Relaxed structures from a DFT study of an ordered monolayer of the phosphonic acid C4H11O3P (R-PO(OH)2 → RPO3H* + H*, R = butyl, H* on a surface anion) on bare monoclinic HfO2(001)

They can include metastable forms, forms that only their symmetry keeps from distorting, and reference structures, such as a clean host or a free molecule. Many lattices were held, and may come from another functional. Learned potentials proposed many of the starting structures, and made any amorphous part.

A slab (4 C, 11 H, 8 Hf, 19 O and 1 P atoms), relaxed in rev-vdW-DF2 with the first 6 atoms held:
43
Lattice="5.0895 0 0 0 5.1842 0 0 0 36" pbc="T T F"
O 4.043 3.686 1
O 1.29 1.035 1.263
Hf 2.806 4.949 1.895
Hf 0.106 2.399 2.099
O 1.55 3.67 2.667
O 3.633 1.3 2.998
O 3.935 3.966 3.574
O 0.867 1.606 4.001
Hf 2.475 2.812 4.465
Hf 4.747 0.223 4.829
O 1.247 4.186 5.284
O 3.179 1.305 5.748
O 3.605 3.85 6.157
O 0.434 0.969 6.684
Hf 2.075 4.961 7.103
Hf 4.309 2.377 7.474
O 0.852 3.556 7.921
O 2.757 1.312 8.385
O 3.19 3.954 8.79
O 5.081 1.599 9.321
Hf 1.656 2.749 9.73
Hf 3.945 0.178 10.154
O 0.503 4.209 10.588
H 1.436 0.27 10.865
O 2.133 1.005 10.873
O 3.054 3.426 11.353
O 4.432 1.291 11.95
H 0.337 3.934 12.169
P 3.817 2.601 12.46
O 4.965 3.548 12.997
H 1.857 1.838 13.534
C 2.776 2.332 13.895
H 2.028 4.365 13.952
H 3.309 1.607 14.537
C 2.456 3.628 14.653
H 3.393 4.07 15.036
H 0.59 2.875 15.429
H 0.561 0.196 15.694
C 1.477 3.41 15.808
C 1.048 4.732 16.443
H 1.941 2.755 16.568
H 1.915 0.098 16.845
H 0.338 4.577 17.27

A slab (4 C, 11 H, 8 Hf, 19 O and 1 P atoms), relaxed in rev-vdW-DF2 with the first 6 atoms held:
43
Lattice="5.0895 0 0 0 5.1842 0 0 0 36" pbc="T T F"
O 4.043 3.686 1
O 1.29 1.035 1.263
Hf 2.806 4.949 1.895
Hf 0.106 2.399 2.099
O 1.55 3.67 2.667
O 3.633 1.3 2.998
O 3.936 3.967 3.574
O 0.866 1.608 4.003
Hf 2.476 2.812 4.465
Hf 4.747 0.222 4.829
O 1.248 4.187 5.283
O 3.178 1.304 5.747
O 3.606 3.847 6.157
O 0.43 0.963 6.69
Hf 2.076 4.96 7.103
Hf 4.308 2.377 7.476
O 0.856 3.55 7.917
O 2.753 1.315 8.382
O 3.191 3.96 8.79
O 5.07 1.608 9.334
Hf 1.66 2.747 9.727
Hf 3.941 0.179 10.159
O 0.506 4.214 10.578
H 1.43 0.265 10.847
O 2.124 1.005 10.865
O 3.062 3.41 11.35
O 4.402 1.265 11.98
H 0.344 3.922 12.132
P 3.817 2.595 12.475
O 4.993 3.534 12.974
H 1.39 0.884 13.425
H 2.096 3.254 13.947
C 2.823 2.426 13.965
H 2.847 0.281 14.244
C 2.107 1.101 14.233
H 3.532 2.639 14.786
H 5.067 4.735 15.188
H 0.634 1.996 15.526
C 1.374 1.177 15.577
C 0.677 5.061 15.974
H 1.409 4.251 16.125
H 2.094 1.468 16.366
H 0.115 5.179 16.914

A slab (4 C, 11 H, 8 Hf, 19 O and 1 P atoms), relaxed in rev-vdW-DF2 with the first 6 atoms held:
43
Lattice="5.0895 0 0 0 5.1842 0 0 0 36" pbc="T T F"
O 4.043 3.686 1
O 1.29 1.035 1.263
Hf 2.806 4.949 1.895
Hf 0.106 2.399 2.099
O 1.55 3.67 2.667
O 3.633 1.3 2.998
O 3.929 3.962 3.578
O 0.882 1.589 3.975
Hf 2.467 2.813 4.471
Hf 4.748 0.232 4.819
O 1.223 4.166 5.304
O 3.184 1.303 5.756
O 3.588 3.848 6.162
O 0.476 1.044 6.614
Hf 2.061 4.977 7.105
Hf 4.314 2.379 7.476
O 0.771 3.652 7.971
O 2.793 1.305 8.415
O 3.15 3.952 8.765
O 0.198 1.39 9.209
Hf 1.618 2.816 9.733
Hf 3.919 0.258 10.124
O 4.962 3.592 10.664
H 4.248 2.903 10.834
O 2.934 1.851 10.943
O 2.193 4.464 11.181
O 0.107 0.673 11.844
P 1.314 5.06 12.361
H 2.681 1.461 12.451
H 0.395 2.968 12.999
O 2.269 0.844 13.171
C 0.877 3.791 13.549
H 1.819 3.394 13.966
H 4.182 4.839 14.207
C 5.041 4.314 14.658
H 4.01 2.431 14.915
H 0.486 5.061 15.273
C 4.532 3.175 15.546
H 0.301 2.643 15.996
H 2.728 4.206 16.213
C 3.594 3.675 16.644
H 3.21 2.845 17.257
H 4.11 4.379 17.318

A slab (4 C, 11 H, 8 Hf, 19 O and 1 P atoms), relaxed in rev-vdW-DF2 with the first 6 atoms held:
43
Lattice="5.0895 0 0 0 5.1842 0 0 0 36" pbc="T T F"
O 4.043 3.686 1
O 1.29 1.035 1.263
Hf 2.806 4.949 1.895
Hf 0.106 2.399 2.099
O 1.55 3.67 2.667
O 3.633 1.3 2.998
O 3.944 3.972 3.562
O 0.848 1.628 4.033
Hf 2.492 2.802 4.455
Hf 4.747 0.21 4.839
O 1.287 4.22 5.241
O 3.168 1.289 5.75
O 3.633 3.816 6.125
O 0.378 0.873 6.77
Hf 2.087 4.934 7.073
Hf 4.327 2.392 7.487
O 0.944 3.428 7.807
O 2.757 1.288 8.388
O 3.229 3.963 8.727
O 4.997 1.795 9.494
Hf 1.699 2.734 9.741
Hf 3.807 0.259 10.066
O 0.593 4.42 10.336
H 1.171 5.108 10.794
O 2.286 1.215 10.919
O 2.973 3.743 11.286
O 4.392 0.18 12.464
P 3.7 4.011 12.632
H 4.487 1.904 12.771
O 4.767 2.865 12.875
H 1.795 1.997 13.733
H 1.667 4.549 13.699
C 2.568 4 14.027
C 2.211 2.605 14.555
H 3.052 4.606 14.816
H 3.128 2.094 14.9
H 0.236 0.774 15.309
H 0.346 3.295 15.392
C 1.206 2.68 15.707
C 0.713 1.304 16.15
H 1.544 0.676 16.509
H 1.668 3.208 16.562
H 5.066 1.381 16.967

A slab (8 C, 22 H, 24 Hf, 54 O and 2 P atoms), relaxed in rev-vdW-DF2 with the first 18 atoms held:
110
Lattice="-10.179 5.1842 0 -5.0895 -5.1842 0 0 0 36" pbc="T T F"
O -11.226 -1.498 1
O -6.136 -1.498 1
O -11.226 3.686 1
O -13.978 1.035 1.263
O -8.889 1.035 1.263
O -3.799 1.035 1.263
Hf -12.462 -0.235 1.895
Hf -7.373 -0.235 1.895
Hf -2.283 -0.235 1.895
Hf -4.983 -2.785 2.099
Hf -10.072 2.399 2.099
Hf -4.983 2.399 2.099
O -8.629 -1.515 2.667
O -3.539 -1.515 2.667
O -8.629 3.67 2.667
O -6.546 -3.885 2.998
O -11.635 1.299 2.998
O -6.546 1.299 2.998
O -11.33 -1.217 3.579
O -6.25 -1.214 3.572
O -11.325 3.964 3.554
O -4.215 -3.587 3.995
O -9.308 1.6 4.005
O -4.235 1.615 4.011
Hf -2.602 -2.382 4.442
Hf -7.705 -2.373 4.466
Hf -7.691 2.8 4.474
Hf -5.425 -4.971 4.819
Hf -10.5 0.207 4.84
Hf -5.453 0.23 4.829
O -3.847 -0.993 5.239
O -8.922 -1.002 5.306
O -8.92 4.176 5.28
O -7.005 -3.895 5.742
O -12.085 1.289 5.75
O -7.017 1.292 5.772
O -6.577 -1.351 6.148
O -1.481 -1.359 6.101
O -11.643 -1.358 6.169
O -4.654 -4.227 6.67
O -9.728 0.975 6.701
O -4.675 0.959 6.696
Hf -3.04 -0.252 7.04
Hf -13.166 -0.211 7.074
Hf -8.078 -0.218 7.133
Hf -5.891 -2.83 7.463
Hf -10.967 2.375 7.455
Hf -5.813 2.39 7.557
O -4.256 -1.672 7.845
O -9.361 3.618 7.922
O -9.296 -1.605 7.955
O -7.462 -3.918 8.378
O -12.484 1.297 8.39
O -7.425 1.326 8.483
O -1.947 -1.263 8.651
O -12.067 -1.193 8.772
O -6.928 -1.244 8.778
O -5.129 -3.618 9.327
O -10.176 1.648 9.34
O -5.024 1.643 9.389
Hf -8.515 2.809 9.639
Hf -3.486 -2.433 9.685
Hf -8.404 -2.44 9.818
Hf -1.312 0.143 9.994
Hf -6.099 0.102 10.231
Hf -11.377 0.266 10.187
O -4.567 -1.01 10.529
O -9.668 -0.898 10.613
O -9.701 4.296 10.619
H -13.894 0.304 10.809
O -13.206 1.051 10.86
O -7.565 -3.871 10.989
O -1.993 -1.753 11.161
O -8.027 1.377 11.179
H -9.12 -0.453 11.303
O -7.127 3.593 11.314
O -7.278 -1.272 11.38
H -9.859 4.022 11.68
H -6.854 -1.946 11.943
O -10.94 1.302 11.98
O -5.731 1.419 11.985
P -7.029 2.224 12.082
P -11.49 2.693 12.405
O -10.352 3.604 12.878
H -3.833 -1.05 12.994
H -13.404 1.677 13.336
H -10.105 -1.51 13.583
H -12.445 -0.549 13.738
C -12.754 2.501 13.675
H -8.665 2.504 13.739
C -7.564 2.48 13.773
C -3.389 -1.407 13.941
H -1.735 -0.011 13.94
H -3.867 1.32 13.852
C -12.122 -1.39 14.375
H -7.236 1.601 14.353
H -10.285 0.791 14.537
H -4.233 -1.675 14.604
C -10.605 -1.363 14.56
C -2.59 -0.272 14.584
H -12.239 2.158 14.59
C -3.454 0.964 14.809
H -10.309 -2.223 15.182
C -10.1 -0.07 15.197
H -7.966 -3.398 15.263
H -12.616 -1.249 15.353
H -9.016 -0.12 15.385
H -2.157 -0.624 15.54
H -4.302 0.741 15.479
H -10.598 0.121 16.162

A slab (8 C, 22 H, 24 Hf, 54 O and 2 P atoms), relaxed in rev-vdW-DF2 with the first 18 atoms held:
110
Lattice="-10.179 5.1842 0 -5.0895 -5.1842 0 0 0 36" pbc="T T F"
O -11.226 -1.498 1
O -6.136 -1.498 1
O -11.226 3.686 1
O -13.978 1.035 1.263
O -8.889 1.035 1.263
O -3.799 1.035 1.263
Hf -12.462 -0.235 1.895
Hf -7.373 -0.235 1.895
Hf -2.283 -0.235 1.895
Hf -4.983 -2.785 2.099
Hf -10.072 2.399 2.099
Hf -4.983 2.399 2.099
O -8.629 -1.515 2.667
O -3.539 -1.515 2.667
O -8.629 3.67 2.667
O -6.546 -3.885 2.998
O -11.635 1.299 2.998
O -6.546 1.299 2.998
O -11.319 -1.203 3.547
O -6.243 -1.233 3.577
O -11.325 3.967 3.56
O -4.211 -3.586 3.984
O -9.327 1.642 4.026
O -4.257 1.632 4.071
Hf -2.599 -2.38 4.444
Hf -7.682 2.81 4.445
Hf -7.708 -2.368 4.495
Hf -5.422 -4.963 4.823
Hf -10.513 0.221 4.813
Hf -5.449 0.18 4.86
O -8.876 -0.899 5.238
O -3.817 -1.007 5.268
O -8.909 4.183 5.277
O -12.067 1.315 5.724
O -7.004 -3.899 5.779
O -7.011 1.314 5.76
O -11.618 -1.338 6.084
O -1.448 -1.332 6.135
O -6.574 -1.362 6.165
O -4.61 -4.197 6.636
O -4.764 0.761 6.778
O -9.798 0.893 6.803
Hf -13.104 -0.145 7.034
Hf -3.018 -0.259 7.1
Hf -8.183 -0.317 7.176
Hf -5.895 2.336 7.397
Hf -5.846 -2.839 7.485
Hf -10.859 2.484 7.491
O -9.114 -2.06 7.572
O -4.163 -1.718 7.913
O -9.254 3.693 7.945
O -12.363 1.332 8.39
O -7.44 1.267 8.401
O -7.396 -3.967 8.483
O -11.955 -1.193 8.632
O -1.83 -1.27 8.723
O -6.846 -1.35 8.783
O -4.929 -3.67 9.262
O -5.229 1.765 9.372
O -9.206 -0.57 9.515
O -10.118 1.962 9.476
Hf -8.575 -2.466 9.641
Hf -3.421 -2.411 9.796
Hf -8.399 3.006 9.794
Hf -11.054 0.259 9.873
Hf -1 0.04 10.032
Hf -6.421 0.235 9.965
O -4.407 -0.53 10.259
O -9.511 4.372 10.695
O -12.606 1.258 10.949
O -7.046 -3.484 11.044
O -7.791 1.375 11.067
O -11.772 -1.428 11.162
H -4.089 -0.399 11.18
O -2.173 -1.228 11.296
H -13.249 0.679 11.415
H -8.533 0.83 11.464
O -6.713 -1.068 11.608
O -9.423 -2.356 11.664
O -4.711 -2.728 11.754
O -10.103 0.132 11.932
H -11.955 3.339 11.937
P -6.201 -2.487 11.965
P -10.509 -1.356 12.106
H -2.36 0.377 13.262
H -6.963 1.649 13.401
C -6.684 -2.83 13.666
H -7.666 -2.345 13.798
C -10.961 -1.707 13.809
H -5.791 -4.803 13.877
H -5.277 1.396 13.867
H -11.832 -1.067 14.039
C -1.692 0.861 13.994
C -6.176 2.001 14.09
H -5.963 -2.315 14.323
H -10.125 -1.347 14.437
H -3.156 -1.317 14.936
H -7.705 -0.074 15.138
C -2.229 0.6 15.402
H -3.186 1.141 15.527
C -6.613 1.766 15.536
H -1.501 -1.453 15.568
C -2.445 -0.891 15.664
H -6.024 -0.327 15.663
H -7.507 2.381 15.747
C -6.92 0.297 15.818
H -6.626 -4.163 16.153
H -5.824 2.124 16.224
H -2.842 -1.073 16.674
H -7.262 0.142 16.852
